Relaxed structures from a DFT study of O2 on S's site in free-standing monolayer GaS

They can include metastable forms and reference structures, such as a clean host or a free molecule. Learned potentials proposed many of the starting structures, and made any amorphous part.

A slab (Ga72O2S71, charge +2), relaxed in r2SCAN+rVV10:
145
Lattice="21.4627 0 0 -10.7314 18.5873 0 0 0 21" pbc="T T F"
S -1.789 5.361 7.985
S 1.856 5.134 8.117
S -3.611 8.349 8.118
S 0.039 8.358 8.085
S -0.001 2.081 8.212
S 3.588 2.053 8.236
S 16.038 5.142 8.164
S 5.392 5.153 8.247
S 3.602 8.262 8.231
S 14.288 8.27 8.235
S -5.384 11.397 8.225
S -1.782 11.405 8.196
S 1.818 11.397 8.221
S -3.572 14.478 8.242
S 0.018 14.482 8.248
S -8.946 17.567 8.244
S 7.162 2.064 8.27
S 10.739 2.066 8.281
S 14.32 2.066 8.297
S 17.883 2.079 8.322
S 8.946 5.158 8.272
S 12.501 5.157 8.263
S 7.164 8.257 8.264
S 10.724 8.259 8.266
S 5.383 11.363 8.265
S 8.946 11.359 8.275
S 12.512 11.367 8.259
S -7.162 14.477 8.261
S 3.599 14.476 8.267
S 7.166 14.46 8.286
S 10.732 14.46 8.276
S -5.357 17.558 8.251
S -1.774 17.565 8.263
S 1.81 17.567 8.28
S 5.393 17.576 8.298
S 8.94 17.553 8.276
Ga -1.774 3.304 8.854
Ga 0.1 6.287 9.05
Ga 17.808 6.279 9.086
Ga -1.778 9.327 9.198
Ga 1.816 3.108 9.261
Ga 5.375 3.093 9.329
Ga 16.072 3.136 9.337
Ga 3.605 6.193 9.281
Ga 7.166 6.197 9.342
Ga 10.719 6.201 9.348
Ga 14.275 6.212 9.301
Ga -5.392 9.337 9.275
Ga 1.816 9.332 9.262
Ga 5.384 9.296 9.331
Ga 8.943 9.294 9.348
Ga 12.502 9.304 9.331
Ga -3.578 12.413 9.296
Ga 0.016 12.412 9.296
Ga 3.599 12.405 9.331
Ga 10.73 12.387 9.349
Ga 14.295 12.409 9.329
Ga -8.944 15.496 9.34
Ga -5.359 15.495 9.33
Ga -1.779 15.498 9.329
Ga 1.802 15.495 9.344
Ga -7.139 18.577 9.324
Ga -3.566 18.583 9.339
Ga 10.734 18.571 9.307
Ga 10.739 0 9.353
Ga 8.945 3.098 9.353
Ga 12.509 3.103 9.356
Ga 7.164 12.385 9.355
Ga 5.378 15.485 9.358
Ga 8.953 15.471 9.359
Ga 3.583 18.582 9.37
Ga 7.178 18.552 9.385
O -1.756 3.706 10.816
Ga 0.209 6.271 11.472
Ga 17.688 6.276 11.516
Ga -1.778 9.284 11.635
Ga 0.079 0.01 11.74
Ga 1.702 2.99 11.694
Ga 3.583 6.149 11.731
Ga 14.272 6.206 11.749
Ga 1.8 9.288 11.706
Ga 16.083 9.306 11.718
Ga -3.571 12.385 11.734
Ga 0.009 12.382 11.734
Ga 5.334 3.085 11.771
Ga 8.934 3.094 11.793
Ga 12.519 3.098 11.796
Ga 16.098 3.127 11.775
Ga 7.153 6.189 11.782
Ga 10.718 6.197 11.788
Ga 5.369 9.276 11.771
Ga 8.94 9.287 11.789
Ga 12.508 9.298 11.77
Ga 3.583 12.373 11.77
Ga 7.164 12.378 11.796
Ga 10.735 12.378 11.79
Ga 14.306 12.39 11.769
Ga 5.367 15.45 11.797
Ga -8.939 15.485 11.783
Ga -5.354 15.481 11.768
Ga -1.781 15.482 11.768
Ga 1.796 15.478 11.784
Ga 8.975 15.471 11.802
Ga 7.157 18.475 11.821
Ga -7.131 18.565 11.763
Ga -3.569 18.578 11.777
Ga 0.006 18.58 11.792
Ga 3.584 18.57 11.805
S -1.756 4.957 12.008
O 0.086 1.932 12.32
Ga 19.878 2.594 12.4
S 1.696 5.077 12.746
S -3.539 8.202 12.728
S -0.028 8.177 12.721
S 3.487 2.051 12.825
S 5.339 5.146 12.843
S 16.137 5.191 12.812
S 3.543 8.214 12.801
S 14.325 8.259 12.82
S -5.349 11.341 12.82
S -1.781 11.302 12.774
S 1.778 11.319 12.817
S -3.567 14.434 12.835
S 0.003 14.43 12.838
S -7.148 14.458 12.848
S 7.123 2.058 12.851
S 10.737 2.062 12.868
S 14.356 2.071 12.867
S 8.935 5.158 12.867
S 12.53 5.167 12.859
S 7.145 8.248 12.86
S 10.736 8.258 12.861
S 5.361 11.339 12.854
S 8.949 11.35 12.871
S 12.531 11.352 12.857
S 3.577 14.43 12.864
S 10.75 14.45 12.873
S 7.175 14.46 12.873
S -5.36 17.546 12.853
S -1.784 17.544 12.856
S 1.799 17.546 12.872
S 5.368 17.519 12.896
S -8.935 17.579 12.863
S 9.022 17.6 12.867
S 17.873 1.959 13.015

A slab (Ga72O2S71, charge +2), relaxed in r2SCAN+rVV10:
145
Lattice="21.4627 0 0 -10.7314 18.5873 0 0 0 21" pbc="T T F"
S 0.055 2.033 7.985
S 17.782 1.995 7.973
S -1.778 5.291 7.963
S 3.573 2.061 8.248
S 1.782 5.173 8.236
S -5.361 17.545 8.248
S -8.942 17.551 8.224
S 8.939 17.557 8.247
S 7.152 2.064 8.327
S 10.739 2.064 8.31
S 14.311 2.065 8.281
S 16.125 5.135 8.331
S 5.367 5.169 8.29
S 8.953 5.167 8.31
S 12.526 5.156 8.288
S 14.304 8.248 8.338
S 0.017 8.269 8.265
S 3.583 8.258 8.263
S 7.163 8.259 8.288
S 10.733 8.255 8.286
S 5.37 11.348 8.315
S 8.954 11.347 8.296
S -1.778 11.372 8.291
S 1.791 11.358 8.267
S 12.518 11.355 8.295
S -7.159 14.464 8.276
S -3.576 14.465 8.275
S -0.001 14.458 8.265
S 3.569 14.452 8.302
S 7.164 14.45 8.318
S 10.74 14.451 8.269
S -1.785 17.55 8.283
S 1.782 17.551 8.266
S 5.358 17.552 8.287
S -3.567 8.25 8.355
S -5.368 11.366 8.354
Ga 19.644 3.116 8.712
Ga 0.004 0.063 9.237
Ga 1.724 3.079 9.236
Ga 14.292 0.001 9.342
Ga 17.894 0.065 9.278
Ga 16.177 3.023 9.32
Ga 5.335 3.1 9.335
Ga -3.478 6.114 9.32
Ga -0.051 6.163 9.278
Ga 3.558 6.196 9.332
Ga -1.749 9.306 9.34
Ga 1.803 9.294 9.342
Ga -8.948 15.513 9.338
Ga -5.368 15.495 9.345
Ga 1.771 15.497 9.35
Ga 5.36 15.494 9.337
Ga 8.969 15.507 9.33
Ga -7.157 18.575 9.307
Ga -3.584 18.56 9.343
Ga 8.953 3.1 9.362
Ga 12.541 3.093 9.365
Ga 7.155 6.201 9.361
Ga 10.748 6.198 9.372
Ga 14.316 6.159 9.362
Ga 5.365 9.268 9.36
Ga 8.949 9.282 9.371
Ga 12.498 9.296 9.372
Ga 16.099 9.283 9.358
Ga -3.552 12.418 9.354
Ga 0.021 12.405 9.351
Ga 3.566 12.38 9.352
Ga 7.169 12.374 9.359
Ga 10.732 12.398 9.362
Ga 14.281 12.42 9.364
Ga -1.781 15.485 9.354
Ga 0.004 18.574 9.355
O 19.392 3.303 10.457
Ga 17.905 0.067 11.738
Ga 0.003 0.214 11.681
Ga 1.593 3.003 11.679
Ga -0.046 6.151 11.738
Ga -7.17 18.582 11.744
Ga 14.303 0.005 11.777
Ga 16.223 3.022 11.774
Ga 5.286 3.098 11.78
Ga 8.941 3.098 11.808
Ga 12.555 3.091 11.802
Ga -3.454 6.072 11.775
Ga 3.536 6.158 11.77
Ga 7.146 6.196 11.802
Ga 10.749 6.196 11.812
Ga 14.326 6.154 11.799
Ga -1.748 9.294 11.78
Ga 1.8 9.283 11.776
Ga 5.357 9.257 11.802
Ga 8.946 9.283 11.81
Ga 12.5 9.297 11.812
Ga 16.108 9.271 11.812
Ga -3.553 12.417 11.799
Ga 0.021 12.401 11.79
Ga 3.567 12.379 11.795
Ga 7.173 12.385 11.804
Ga 10.732 12.409 11.802
Ga 14.276 12.432 11.806
Ga -5.375 15.503 11.784
Ga -1.784 15.487 11.792
Ga 1.774 15.499 11.791
Ga 5.368 15.5 11.78
Ga 8.991 15.545 11.771
Ga -8.97 15.555 11.777
Ga -3.594 18.563 11.786
Ga 0.005 18.575 11.797
Ga -1.657 3.022 12.16
O -0.009 2.07 12.279
S 3.448 2.064 12.779
S 7.108 2.063 12.808
S 14.363 2.062 12.846
S 1.722 5.066 12.773
S 16.155 5.116 12.792
S 5.337 5.154 12.842
S -3.54 8.208 12.774
S 0.018 8.225 12.822
S 14.314 8.24 12.835
S 5.367 11.349 12.84
S -5.365 11.366 12.807
S -1.775 11.357 12.847
S 3.581 14.46 12.832
S 7.184 14.49 12.806
S 5.396 17.573 12.8
S -9.008 17.661 12.804
S 8.999 17.661 12.763
S 10.741 2.061 12.851
S 8.942 5.162 12.864
S 12.538 5.151 12.884
S 3.558 8.219 12.862
S 7.153 8.253 12.882
S 10.733 8.255 12.897
S 1.79 11.343 12.868
S 8.953 11.359 12.875
S 12.516 11.366 12.879
S -7.18 14.505 12.859
S -3.585 14.471 12.867
S 0.001 14.457 12.877
S 10.737 14.486 12.862
S -5.394 17.565 12.855
S -1.795 17.555 12.859
S 1.797 17.556 12.871
S 17.929 1.997 13.027
S -1.706 5.161 13.037

A slab (Ga72O2S71, charge +2, net moment 2 μB), relaxed in r2SCAN+rVV10:
145
Lattice="21.4627 0 0 -10.7314 18.5873 0 0 0 21" pbc="T T F"
S 0.059 2.037 7.985
S 17.781 1.996 7.964
S -1.774 5.288 7.975
S 3.574 2.065 8.239
S 1.787 5.174 8.233
S -5.361 17.546 8.245
S -8.939 17.555 8.224
S 7.148 2.067 8.331
S 10.742 2.065 8.33
S 14.317 2.065 8.285
S 16.127 5.138 8.321
S 5.367 5.172 8.275
S 8.952 5.173 8.319
S 12.532 5.163 8.288
S 0.02 8.269 8.269
S 3.586 8.259 8.258
S 7.164 8.261 8.279
S 10.738 8.26 8.281
S 14.307 8.251 8.32
S 5.371 11.349 8.312
S 8.956 11.347 8.298
S -5.368 11.366 8.348
S -1.778 11.373 8.293
S 1.794 11.359 8.266
S 12.522 11.355 8.286
S -7.156 14.465 8.269
S -3.576 14.464 8.267
S 0.002 14.459 8.259
S 3.571 14.454 8.291
S 7.163 14.454 8.323
S 10.743 14.454 8.276
S -1.785 17.549 8.285
S 1.787 17.549 8.255
S 5.36 17.553 8.275
S 8.94 17.563 8.251
S -3.567 8.251 8.354
Ga 19.644 3.112 8.713
Ga 0.008 0.068 9.237
Ga 1.728 3.083 9.238
Ga 17.889 0.072 9.276
Ga 16.186 3.029 9.319
Ga 5.326 3.11 9.334
Ga -3.481 6.115 9.322
Ga -0.041 6.161 9.28
Ga 3.562 6.198 9.332
Ga -1.75 9.304 9.338
Ga 1.81 9.294 9.34
Ga 0.024 12.407 9.347
Ga 3.569 12.386 9.349
Ga -8.939 15.516 9.336
Ga -5.367 15.494 9.342
Ga -1.781 15.478 9.349
Ga 1.776 15.496 9.346
Ga 5.355 15.5 9.334
Ga 8.969 15.512 9.327
Ga -7.155 18.583 9.305
Ga -3.587 18.559 9.339
Ga 0.012 18.563 9.349
Ga 3.565 18.584 9.339
Ga 8.946 3.105 9.356
Ga 12.553 3.102 9.361
Ga 7.144 6.208 9.359
Ga 10.755 6.208 9.368
Ga 14.326 6.17 9.361
Ga 5.367 9.268 9.358
Ga 8.949 9.279 9.368
Ga 12.506 9.298 9.369
Ga 16.095 9.284 9.354
Ga -3.556 12.42 9.35
Ga 7.168 12.374 9.355
Ga 10.74 12.395 9.359
Ga 14.282 12.42 9.362
O 19.369 3.254 10.459
Ga 3.563 0.003 11.742
Ga 17.901 0.073 11.737
Ga 0.008 0.219 11.68
Ga 1.599 3.007 11.681
Ga -0.036 6.15 11.739
Ga 14.307 0 11.773
Ga 16.233 3.029 11.773
Ga 5.278 3.108 11.777
Ga 8.934 3.103 11.806
Ga 12.568 3.1 11.8
Ga -3.456 6.073 11.774
Ga 3.541 6.16 11.769
Ga 7.135 6.202 11.799
Ga 10.755 6.205 11.808
Ga 14.336 6.165 11.795
Ga -1.748 9.293 11.78
Ga 1.807 9.284 11.775
Ga 5.359 9.258 11.799
Ga 8.947 9.28 11.807
Ga 12.509 9.299 11.808
Ga 16.104 9.272 11.811
Ga -3.557 12.419 11.795
Ga 0.024 12.404 11.787
Ga 3.57 12.385 11.791
Ga 7.172 12.385 11.801
Ga 10.739 12.406 11.799
Ga 14.277 12.432 11.801
Ga -5.374 15.501 11.781
Ga -1.783 15.48 11.787
Ga 1.779 15.498 11.786
Ga 5.363 15.506 11.776
Ga -8.961 15.559 11.775
Ga 8.992 15.55 11.77
Ga -3.597 18.562 11.783
Ga 0.013 18.564 11.793
Ga -1.655 3.018 12.163
O -0.005 2.073 12.282
S 3.45 2.068 12.787
S 7.105 2.065 12.798
S 10.744 2.061 12.823
S 14.368 2.062 12.837
S 1.728 5.068 12.779
S 16.157 5.119 12.8
S 8.943 5.169 12.848
S -3.541 8.21 12.773
S 0.02 8.227 12.818
S 14.316 8.243 12.847
S -5.364 11.367 12.808
S -1.775 11.359 12.838
S 5.368 11.35 12.837
S 3.582 14.462 12.836
S 7.183 14.493 12.796
S -1.794 17.553 12.848
S 5.396 17.574 12.806
S -9.005 17.664 12.802
S 9 17.666 12.756
S 5.338 5.157 12.853
S 12.543 5.158 12.877
S 3.562 8.221 12.864
S 7.154 8.256 12.885
S 10.737 8.26 12.896
S 1.793 11.346 12.863
S 8.956 11.359 12.866
S 12.521 11.367 12.881
S -7.177 14.505 12.86
S -3.584 14.472 12.867
S 0.004 14.459 12.874
S 10.74 14.488 12.851
S -5.394 17.565 12.853
S 1.801 17.554 12.873
S 17.928 1.998 13.036
S -1.703 5.16 13.029

A slab (Ga72O2S71), relaxed in r2SCAN+rVV10:
145
Lattice="21.4627 0 0 -10.7314 18.5873 0 0 0 21" pbc="T T F"
S 0.056 2.033 7.989
S 17.776 1.997 7.979
S -1.784 5.292 7.979
S 3.578 2.067 8.237
S 1.783 5.172 8.243
S -8.944 17.553 8.238
S -5.359 17.551 8.249
S 8.933 17.554 8.243
S 7.15 2.069 8.28
S 10.73 2.068 8.288
S 14.307 2.069 8.292
S 16.12 5.15 8.312
S 5.368 5.165 8.268
S 8.947 5.163 8.292
S 12.527 5.162 8.284
S -3.581 8.26 8.292
S 0.005 8.274 8.27
S 3.582 8.261 8.268
S 7.159 8.26 8.289
S 10.735 8.259 8.296
S 14.312 8.255 8.283
S -5.369 11.358 8.288
S -1.791 11.368 8.266
S 1.79 11.363 8.27
S 5.369 11.357 8.288
S 8.946 11.355 8.289
S 12.522 11.355 8.292
S -7.16 14.459 8.28
S -3.58 14.457 8.276
S -0.002 14.458 8.278
S 3.574 14.454 8.27
S 7.157 14.452 8.269
S 10.731 14.453 8.268
S 5.357 17.544 8.27
S -1.79 17.557 8.276
S 1.779 17.552 8.266
Ga 19.641 3.117 8.712
Ga -0.009 0.059 9.242
Ga 1.733 3.075 9.242
Ga 3.58 -0.002 9.309
Ga 17.882 0.057 9.281
Ga 16.171 3.049 9.319
Ga 5.35 3.099 9.338
Ga -3.498 6.156 9.319
Ga -0.051 6.171 9.281
Ga 3.572 6.192 9.333
Ga -1.789 9.305 9.34
Ga 1.794 9.298 9.34
Ga -0.002 12.391 9.347
Ga -8.952 15.503 9.338
Ga -5.367 15.495 9.344
Ga 1.788 15.491 9.347
Ga 5.365 15.483 9.34
Ga 8.943 15.496 9.333
Ga -3.583 18.585 9.344
Ga 3.567 18.582 9.34
Ga 10.731 -0.002 9.353
Ga 8.939 3.095 9.361
Ga 12.524 3.099 9.362
Ga 7.153 6.193 9.358
Ga 10.74 6.191 9.366
Ga 14.317 6.191 9.359
Ga -5.365 9.29 9.362
Ga 5.365 9.289 9.358
Ga 8.946 9.292 9.366
Ga 12.528 9.288 9.366
Ga -7.154 12.396 9.361
Ga -3.576 12.393 9.353
Ga 3.574 12.393 9.351
Ga 7.158 12.394 9.358
Ga 10.733 12.394 9.358
Ga -1.792 15.491 9.35
O 19.393 3.261 10.457
Ga 3.567 0.006 11.745
Ga 17.895 0.058 11.739
Ga -0.008 0.214 11.685
Ga 1.6 2.997 11.685
Ga -0.046 6.159 11.739
Ga 7.139 0.001 11.781
Ga 10.732 -0.001 11.791
Ga 16.219 3.048 11.771
Ga 5.302 3.096 11.775
Ga 8.927 3.093 11.799
Ga 12.538 3.097 11.796
Ga -3.474 6.115 11.771
Ga 3.55 6.154 11.767
Ga 7.144 6.187 11.796
Ga 10.741 6.188 11.805
Ga 14.327 6.185 11.79
Ga -5.356 9.278 11.796
Ga -1.786 9.293 11.773
Ga 1.793 9.288 11.772
Ga 5.357 9.279 11.796
Ga 8.944 9.293 11.803
Ga 12.531 9.289 11.805
Ga -7.158 12.407 11.799
Ga -3.576 12.391 11.791
Ga -0.002 12.387 11.786
Ga 3.575 12.393 11.788
Ga 7.162 12.406 11.796
Ga 10.733 12.404 11.796
Ga -8.973 15.545 11.775
Ga -5.374 15.502 11.781
Ga -1.794 15.492 11.788
Ga 1.792 15.493 11.786
Ga 5.373 15.489 11.773
Ga 8.965 15.533 11.767
Ga 3.579 18.585 11.773
Ga -1.655 3.021 12.162
O -0.006 2.069 12.297
S 3.454 2.07 12.794
S 14.358 2.067 12.829
S 1.724 5.068 12.77
S 16.15 5.133 12.803
S -3.554 8.217 12.829
S 0.005 8.232 12.814
S 5.393 17.565 12.814
S -9.008 17.659 12.793
S 8.993 17.657 12.77
S 7.107 2.068 12.85
S 10.733 2.065 12.864
S 5.339 5.152 12.859
S 8.938 5.159 12.871
S 12.538 5.158 12.877
S 3.558 8.224 12.852
S 14.322 8.247 12.877
S 7.149 8.254 12.871
S 10.735 8.258 12.874
S 1.788 11.35 12.858
S -5.365 11.358 12.864
S -1.788 11.353 12.864
S 5.367 11.358 12.859
S 8.946 11.366 12.871
S 12.521 11.365 12.871
S -7.18 14.497 12.85
S -3.588 14.463 12.859
S -0.001 14.457 12.856
S 3.585 14.461 12.858
S 7.177 14.492 12.852
S 10.728 14.485 12.859
S -5.391 17.569 12.852
S -1.799 17.561 12.859
S 1.794 17.557 12.864
S 17.922 2.001 13.021
S -1.715 5.164 13.021

A slab (Ga72O2S71, charge +1, net moment 1 μB), relaxed in r2SCAN+rVV10:
145
Lattice="21.4627 0 0 -10.7314 18.5873 0 0 0 21" pbc="T T F"
S 0.057 2.036 7.99
S 17.777 1.995 7.961
S -1.778 5.287 7.99
S 3.577 2.067 8.231
S 1.79 5.172 8.236
S -8.941 17.555 8.235
S -5.361 17.551 8.24
S 8.934 17.556 8.245
S 7.141 2.066 8.286
S 14.321 2.066 8.34
S 5.368 5.167 8.263
S 8.944 5.171 8.304
S 12.533 5.175 8.315
S 16.128 5.153 8.308
S -3.579 8.258 8.293
S 0.01 8.271 8.279
S 3.588 8.26 8.268
S 7.161 8.263 8.285
S 10.737 8.265 8.293
S 14.314 8.257 8.273
S -5.368 11.355 8.307
S -1.786 11.367 8.288
S 1.796 11.362 8.274
S 5.373 11.355 8.284
S 8.946 11.354 8.29
S 12.522 11.352 8.298
S 3.579 14.447 8.262
S 7.159 14.449 8.266
S -7.158 14.46 8.291
S -3.578 14.458 8.278
S -0.001 14.454 8.268
S 10.731 14.453 8.275
S -1.797 17.549 8.276
S 1.782 17.539 8.29
S 5.366 17.536 8.274
S 10.727 2.066 8.353
Ga 19.643 3.112 8.716
Ga -0.004 0.062 9.238
Ga 1.737 3.079 9.24
Ga 3.581 0.002 9.308
Ga 17.89 0.065 9.278
Ga 5.336 3.105 9.338
Ga 16.213 3.061 9.321
Ga -3.489 6.157 9.322
Ga -0.038 6.164 9.28
Ga 3.573 6.193 9.332
Ga -1.785 9.294 9.339
Ga 1.805 9.295 9.34
Ga 0.012 12.393 9.348
Ga -8.954 15.509 9.337
Ga -5.364 15.503 9.343
Ga 1.794 15.46 9.349
Ga 5.369 15.469 9.341
Ga 8.941 15.495 9.332
Ga -3.594 18.578 9.344
Ga 3.584 18.558 9.339
Ga 8.908 3.109 9.362
Ga 12.536 3.112 9.357
Ga 7.138 6.205 9.36
Ga 10.731 6.212 9.369
Ga 14.342 6.208 9.363
Ga 5.368 9.291 9.359
Ga 8.943 9.294 9.368
Ga 12.533 9.285 9.368
Ga 16.098 9.28 9.363
Ga -7.159 12.396 9.362
Ga -3.575 12.398 9.352
Ga 3.585 12.389 9.352
Ga 7.158 12.392 9.359
Ga 10.73 12.392 9.359
Ga -1.786 15.479 9.351
Ga -0.011 18.554 9.352
O 19.334 3.203 10.458
Ga 3.568 0.009 11.743
Ga 17.903 0.067 11.738
Ga -0.004 0.216 11.68
Ga 1.605 3.002 11.683
Ga -0.033 6.153 11.738
Ga 5.288 3.103 11.775
Ga 8.895 3.107 11.803
Ga 12.552 3.11 11.807
Ga 16.262 3.06 11.773
Ga -3.465 6.116 11.772
Ga 3.551 6.155 11.768
Ga 7.129 6.2 11.799
Ga 10.731 6.209 11.808
Ga 14.353 6.202 11.793
Ga -1.783 9.283 11.777
Ga 1.803 9.286 11.774
Ga 5.361 9.282 11.798
Ga 8.941 9.295 11.807
Ga 12.535 9.286 11.808
Ga 16.107 9.268 11.799
Ga -7.164 12.408 11.802
Ga -3.575 12.396 11.794
Ga 0.012 12.389 11.788
Ga 3.586 12.388 11.79
Ga 7.162 12.403 11.798
Ga 10.73 12.402 11.799
Ga -5.372 15.509 11.782
Ga -1.788 15.481 11.788
Ga 1.797 15.461 11.787
Ga 5.377 15.476 11.774
Ga 8.963 15.533 11.768
Ga -8.976 15.551 11.775
Ga -3.603 18.581 11.782
Ga -0.01 18.555 11.795
Ga 3.595 18.562 11.778
Ga -1.655 3.019 12.158
O -0.005 2.073 12.281
S 3.452 2.069 12.797
S 7.097 2.064 12.845
S 10.729 2.063 12.803
S 14.371 2.064 12.785
S 1.731 5.067 12.776
S 16.159 5.135 12.812
S -3.551 8.215 12.831
S 0.011 8.229 12.807
S -5.364 11.355 12.849
S -1.783 11.352 12.844
S -7.179 14.499 12.84
S 1.797 17.544 12.842
S 5.403 17.557 12.811
S -9.007 17.663 12.792
S 8.996 17.66 12.764
S 5.338 5.152 12.865
S 8.934 5.167 12.864
S 12.544 5.171 12.852
S 3.563 8.223 12.854
S 14.325 8.249 12.893
S 7.151 8.257 12.879
S 10.737 8.265 12.884
S 1.795 11.348 12.857
S 5.371 11.357 12.866
S 8.946 11.366 12.874
S 12.52 11.362 12.869
S -3.586 14.465 12.858
S 0.001 14.453 12.869
S 3.59 14.455 12.868
S 7.18 14.489 12.855
S 10.728 14.486 12.853
S -5.393 17.57 12.86
S -1.807 17.553 12.861
S 17.927 1.998 13.039
S -1.708 5.161 13.011

A slab (Ga72O2S71, charge -1, net moment 1 μB), relaxed in r2SCAN+rVV10:
145
Lattice="21.4627 0 0 -10.7314 18.5873 0 0 0 21" pbc="T T F"
S 17.785 2.003 7.981
S -1.787 5.28 7.978
S 0.057 2.031 8.051
S 3.583 2.051 8.211
S 1.771 5.19 8.176
S 5.364 5.156 8.244
S -1.788 11.365 8.247
S 1.793 11.359 8.249
S 3.578 14.451 8.249
S 10.736 14.459 8.244
S -5.359 17.549 8.248
S 1.782 17.549 8.247
S -8.929 17.554 8.212
S 8.909 17.554 8.174
S 7.152 2.064 8.265
S 10.732 2.062 8.263
S 14.307 2.065 8.267
S 16.119 5.149 8.29
S 8.944 5.159 8.266
S 12.526 5.16 8.256
S -3.579 8.26 8.267
S 0.003 8.27 8.255
S 3.584 8.254 8.251
S 7.157 8.257 8.266
S 10.735 8.257 8.27
S 14.313 8.255 8.256
S -5.364 11.357 8.263
S 5.371 11.354 8.267
S 8.947 11.356 8.266
S 12.523 11.357 8.266
S -7.155 14.456 8.265
S -3.575 14.454 8.259
S 0.002 14.454 8.261
S 7.163 14.452 8.251
S 5.359 17.545 8.255
S -1.786 17.552 8.258
Ga 19.647 3.113 8.763
Ga 3.565 0.005 9.313
Ga 21.451 0.007 9.263
Ga 17.896 0.051 9.265
Ga 16.171 3.048 9.305
Ga 1.775 3.1 9.264
Ga 5.336 3.089 9.325
Ga 8.941 3.09 9.34
Ga 12.524 3.095 9.337
Ga -3.497 6.155 9.305
Ga -0.042 6.158 9.265
Ga 3.548 6.167 9.304
Ga 7.144 6.185 9.331
Ga 10.739 6.186 9.338
Ga 14.317 6.189 9.333
Ga -5.362 9.289 9.338
Ga -1.787 9.299 9.323
Ga 1.796 9.29 9.321
Ga 5.361 9.284 9.337
Ga 8.945 9.291 9.341
Ga 12.531 9.289 9.338
Ga -7.149 12.395 9.34
Ga -3.573 12.39 9.333
Ga 0.002 12.385 9.328
Ga 3.577 12.39 9.33
Ga 7.159 12.398 9.337
Ga 10.735 12.403 9.332
Ga -8.951 15.516 9.325
Ga -5.364 15.494 9.331
Ga -1.789 15.488 9.333
Ga 1.794 15.488 9.328
Ga 5.371 15.483 9.32
Ga 8.953 15.527 9.304
Ga -3.582 18.581 9.331
Ga 0.002 18.582 9.333
Ga 3.572 18.581 9.323
O 19.319 3.31 10.491
Ga 17.921 0.066 11.729
Ga 0.062 0.251 11.688
Ga 1.599 2.917 11.688
Ga -0.043 6.13 11.73
Ga 3.519 6.118 11.739
Ga 8.981 15.577 11.739
Ga 3.562 0.007 11.751
Ga 14.32 -0.001 11.754
Ga 16.209 3.042 11.753
Ga 5.302 3.081 11.761
Ga 8.934 3.083 11.775
Ga 12.536 3.09 11.771
Ga -3.473 6.124 11.753
Ga 7.136 6.18 11.769
Ga 10.739 6.185 11.776
Ga 14.326 6.184 11.763
Ga -5.351 9.281 11.771
Ga -1.784 9.283 11.755
Ga 1.796 9.277 11.752
Ga 5.353 9.271 11.775
Ga 8.943 9.291 11.777
Ga 12.532 9.289 11.776
Ga -7.147 12.403 11.776
Ga -3.57 12.385 11.771
Ga 0.007 12.38 11.766
Ga 3.58 12.388 11.768
Ga 7.166 12.411 11.774
Ga 10.735 12.413 11.769
Ga -8.96 15.549 11.761
Ga -5.368 15.493 11.768
Ga -1.787 15.487 11.77
Ga 1.801 15.487 11.766
Ga 5.383 15.489 11.752
Ga -3.583 18.585 11.768
Ga 0.008 18.582 11.771
Ga -1.685 3.038 12.195
O -0.058 2.097 12.35
S 3.5 2.063 12.809
S 7.13 2.063 12.833
S 10.738 2.061 12.843
S 14.344 2.066 12.812
S 1.721 5.039 12.758
S 5.335 5.148 12.828
S 16.142 5.136 12.777
S 8.937 5.157 12.841
S 12.535 5.156 12.847
S -3.561 8.228 12.812
S 0.009 8.224 12.789
S 3.56 8.212 12.823
S 7.152 8.25 12.844
S 14.321 8.249 12.848
S 10.736 8.257 12.846
S -1.78 11.347 12.842
S 1.795 11.344 12.837
S -5.36 11.353 12.844
S 5.372 11.354 12.836
S 8.95 11.364 12.844
S 12.521 11.364 12.841
S -7.165 14.475 12.834
S -3.575 14.453 12.841
S 0.008 14.451 12.835
S 3.593 14.457 12.837
S 7.187 14.494 12.822
S 10.728 14.488 12.828
S -8.98 17.618 12.809
S -5.37 17.555 12.836
S -1.786 17.553 12.841
S 1.802 17.551 12.841
S 5.402 17.563 12.789
S 9.016 17.673 12.759
S 17.871 2.001 13.018
S -1.742 5.207 13.022
